Relaxed structures: Cmme Pb2OClF(010) on P-3m1 CaZn2As2(10-11)

3 cells of Pb2OClF(010) on 3 of CaZn2As2(10-11), with [101] along [2-1-1-3]; the film is strained by +3.0% and −4.3% in the plane and +1.0% along its normal. The learned potential PET-MAD placed the film on the substrate, for up to three pairs of terminations. DFT then relaxed up to 6 Å on each side of the interface, with the rest of the substrate held and the rest of the film rigid, and the same atoms of each slab alone.

The interface (42 As, 21 Ca, 18 Cl, 18 F, 18 O, 36 Pb and 42 Zn atoms), relaxed in r2SCAN+rVV10:
195
Lattice="2.0668 7.8292 0 -12.4007 0 0 0 0 53.76" pbc="T T F"
Zn -8.271 2.436 6.625
Zn -4.137 2.436 6.625
Zn -0.004 2.436 6.625
As -10.339 3.704 6.744
As -6.205 3.704 6.744
As -2.072 3.704 6.744
Ca -8.276 5.819 7.067
Ca -4.143 5.819 7.067
Ca -0.009 5.819 7.067
As -8.276 0.099 7.19
As -4.142 0.099 7.19
As -0.009 0.099 7.19
Zn -10.341 1.232 8.094
Zn -6.207 1.232 8.094
Zn -2.074 1.232 8.094
Zn -10.334 4.061 9.246
Zn -6.2 4.061 9.246
Zn -2.067 4.061 9.246
As -8.27 5.314 9.975
As -4.136 5.314 9.975
As -0.003 5.314 9.975
Ca -10.338 7.471 10.214
Ca -6.205 7.471 10.214
Ca -2.071 7.471 10.214
As -10.337 1.788 10.498
As -6.203 1.788 10.498
As -2.07 1.788 10.498
Zn -8.267 3.026 11.161
Zn -4.134 3.026 11.161
Zn 0 3.026 11.161
Zn -8.267 5.731 12.454
Zn -4.134 5.731 12.454
Zn 0 5.731 12.454
As -10.334 6.963 13.162
As -6.2 6.963 13.162
As -2.067 6.963 13.162
Ca -10.334 1.282 13.4
Ca -6.2 1.282 13.4
Ca -2.067 1.282 13.4
As -8.267 3.43 13.637
As -4.134 3.43 13.637
As 0 3.43 13.637
Zn -10.334 4.662 14.345
Zn -6.2 4.662 14.345
Zn -2.067 4.662 14.345
Zn -10.334 7.367 15.638
Zn -6.2 7.367 15.638
Zn -2.067 7.367 15.638
As -10.334 0.77 16.346
As -6.2 0.77 16.346
As -2.067 0.77 16.346
Ca -8.267 2.919 16.583
Ca -4.134 2.919 16.583
Ca 0 2.919 16.583
As -10.334 5.067 16.821
As -6.2 5.067 16.821
As -2.067 5.067 16.821
Zn -8.267 6.299 17.529
Zn -4.134 6.299 17.529
Zn 0 6.299 17.529
Zn -10.334 1.175 18.822
Zn -6.2 1.175 18.822
Zn -2.067 1.175 18.822
As -8.267 2.407 19.53
As -4.134 2.407 19.53
As 0 2.407 19.53
Ca -10.334 4.556 19.767
Ca -6.2 4.556 19.767
Ca -2.067 4.556 19.767
As -8.267 6.704 20.004
As -4.134 6.704 20.004
As 0 6.704 20.004
Zn -8.267 0.107 20.712
Zn -4.134 0.107 20.712
Zn 0 0.107 20.712
Zn -8.267 2.812 22.005
Zn -4.134 2.812 22.005
Zn 0 2.812 22.005
As -10.345 4.029 22.681
As -6.198 4.04 22.721
As -2.065 4.055 22.691
Ca -8.26 6.187 22.95
Ca -0.01 6.209 22.949
Ca -4.123 6.202 22.984
As -8.248 0.496 23.206
As -4.126 0.541 23.215
As 0.011 0.527 23.16
Zn -10.297 1.729 23.905
Zn -2.044 1.784 23.922
Zn -6.214 1.749 23.958
Zn -10.376 4.613 25.07
Zn -6.205 4.62 25.146
Zn -2.026 4.612 25.123
Ca -0.002 0.043 26.002
As -8.339 5.699 25.967
As 0.01 5.795 25.957
As -4.101 5.712 26.059
Ca -4.097 0.063 26.198
Ca -6.225 7.762 26.283
As -10.322 2.073 26.386
As -1.984 2.196 26.411
As -6.218 2.131 26.477
Zn -8.29 3.361 26.501
Zn -4.115 3.363 26.558
Zn 0.091 3.474 26.712
Cl -3.963 0.799 28.9
Cl -6.64 6.607 28.895
Cl 0.699 3.846 29.118
Pb -10.325 1.487 30.272
Pb -5.482 4.106 30.264
Pb -9.13 5.104 30.283
Pb -1.619 2.417 30.352
Pb -0.675 6.589 30.408
Pb -4.319 7.722 30.369
O 0.281 1.856 31.624
F -5.936 1.976 31.609
O -9.668 3.222 31.579
F -3.544 3.22 31.616
O -7.291 4.52 31.561
O -4.863 5.799 31.627
F -8.684 7.127 31.578
O -2.106 0.555 31.682
F -8.338 0.651 31.691
F -1.154 4.437 31.707
F 1.396 5.812 31.692
O -2.476 7.074 31.719
Pb -7.875 2.742 32.934
Pb 0.887 3.686 32.921
Pb -6.711 6.334 32.905
Pb -0.277 0.092 32.98
Pb -3.95 1.08 32.97
Pb -3.091 5.288 33.004
Cl -10.316 1.438 34.782
Cl -1.544 2.414 34.781
Cl -5.493 4.048 34.782
Cl -9.122 5.024 34.781
Cl -0.671 6.658 34.782
Cl -4.3 7.633 34.781
Pb -0.322 0.114 36.614
Pb -3.961 1.127 36.614
Pb -7.901 2.724 36.614
Pb 0.861 3.737 36.614
Pb -3.078 5.333 36.614
Pb -6.717 6.346 36.614
F -8.34 0.621 37.918
O -2.14 0.623 37.939
F -5.932 1.927 37.944
O 0.272 1.926 37.922
O -9.718 3.232 37.939
F -3.517 3.231 37.918
O -7.307 4.536 37.922
F -1.109 4.537 37.944
O -4.896 5.842 37.939
F 1.305 5.84 37.918
F -8.687 7.146 37.944
O -2.484 7.146 37.922
Pb -10.312 1.417 39.246
Pb -1.55 2.431 39.246
Pb -5.489 4.027 39.246
Pb -9.129 5.041 39.246
Pb -0.667 6.636 39.246
Pb -4.306 7.65 39.246
Cl -0.326 0.133 41.079
Cl -3.955 1.109 41.078
Cl -7.904 2.743 41.079
Cl 0.867 3.719 41.078
Cl -3.082 5.353 41.079
Cl -6.711 6.328 41.078
Pb -1.564 2.447 42.927
Pb -9.142 5.056 42.927
Pb -4.32 7.666 42.927
Pb -10.319 1.446 42.959
Pb -5.497 4.056 42.959
Pb -0.674 6.666 42.959
F -8.33 0.66 44.246
F -5.959 1.947 44.21
F -3.507 3.269 44.246
F -1.137 4.556 44.21
F 1.315 5.879 44.246
F -8.715 7.166 44.21
O -2.143 0.662 44.267
O 0.236 1.955 44.273
O -9.722 3.272 44.267
O -7.342 4.565 44.273
O -4.899 5.882 44.267
O -2.52 7.174 44.273
Pb -0.288 0.064 45.568
Pb -3.931 1.059 45.604
Pb -7.867 2.674 45.568
Pb 0.892 3.669 45.604
Pb -3.044 5.283 45.568
Pb -6.686 6.279 45.604
Cl -10.364 1.537 47.096
Cl -5.542 4.147 47.096
Cl -0.72 6.756 47.096

The strained slab of Cmme Pb2OClF(010) alone (18 Cl, 18 F, 18 O and 36 Pb atoms), relaxed in r2SCAN+rVV10:
90
Lattice="2.0668 7.8292 0 -12.4007 0 0 0 0 32" pbc="T T F"
Cl -3.902 1.022 6.89
Cl 0.92 3.631 6.89
Cl -6.658 6.241 6.891
Pb -10.338 1.502 8.348
Pb -5.516 4.112 8.348
Pb -0.693 6.722 8.348
Pb -1.579 2.491 8.384
Pb -9.157 5.1 8.383
Pb -4.334 7.71 8.385
F -8.297 0.609 9.733
O -2.096 0.596 9.676
F -5.936 1.893 9.698
O 0.282 1.885 9.681
O -9.675 3.205 9.676
F -3.474 3.22 9.733
O -7.297 4.494 9.681
F -1.113 4.502 9.697
O -4.852 5.815 9.676
F 1.349 5.829 9.733
F -8.692 7.111 9.697
O -2.473 7.104 9.681
Pb -0.297 0.102 11.021
Pb -3.947 1.11 10.983
Pb -7.876 2.712 11.021
Pb 0.875 3.719 10.983
Pb -3.053 5.322 11.021
Pb -6.704 6.329 10.983
Cl -10.303 1.432 12.849
Cl -1.531 2.408 12.848
Cl -5.48 4.042 12.849
Cl -9.109 5.018 12.848
Cl -0.658 6.652 12.849
Cl -4.287 7.627 12.848
Pb -0.309 0.108 14.681
Pb -3.948 1.121 14.681
Pb -7.888 2.718 14.681
Pb 0.874 3.731 14.681
Pb -3.065 5.327 14.681
Pb -6.704 6.34 14.681
F -8.327 0.615 15.984
O -2.127 0.617 16.006
F -5.919 1.921 16.011
O 0.285 1.92 15.989
O -9.705 3.227 16.006
F -3.504 3.225 15.984
O -7.294 4.53 15.989
F -1.096 4.531 16.011
O -4.883 5.836 16.006
F 1.318 5.835 15.984
F -8.674 7.14 16.011
O -2.471 7.14 15.989
Pb -10.299 1.411 17.313
Pb -1.537 2.425 17.313
Pb -5.476 4.021 17.313
Pb -9.116 5.035 17.313
Pb -0.654 6.631 17.313
Pb -4.293 7.645 17.313
Cl -0.313 0.128 19.146
Cl -3.942 1.103 19.144
Cl -7.891 2.737 19.146
Cl 0.88 3.713 19.144
Cl -3.069 5.347 19.146
Cl -6.698 6.322 19.144
Pb -10.306 1.44 21.026
Pb -1.551 2.441 20.994
Pb -5.484 4.05 21.026
Pb -9.129 5.051 20.994
Pb -0.661 6.66 21.026
Pb -4.307 7.66 20.994
F -8.317 0.654 22.312
O -2.13 0.656 22.334
F -5.946 1.941 22.276
O 0.249 1.949 22.34
O -9.709 3.266 22.334
F -3.494 3.263 22.312
O -7.329 4.559 22.34
F -1.124 4.55 22.276
O -4.886 5.876 22.334
F 1.328 5.873 22.312
F -8.702 7.16 22.276
O -2.507 7.168 22.34
Pb -0.275 0.058 23.635
Pb -7.854 2.668 23.635
Pb -3.031 5.277 23.635
Pb -3.918 1.053 23.671
Pb 0.905 3.663 23.671
Pb -6.673 6.273 23.671
Cl -10.351 1.531 25.163
Cl -5.529 4.141 25.163
Cl -0.707 6.75 25.163
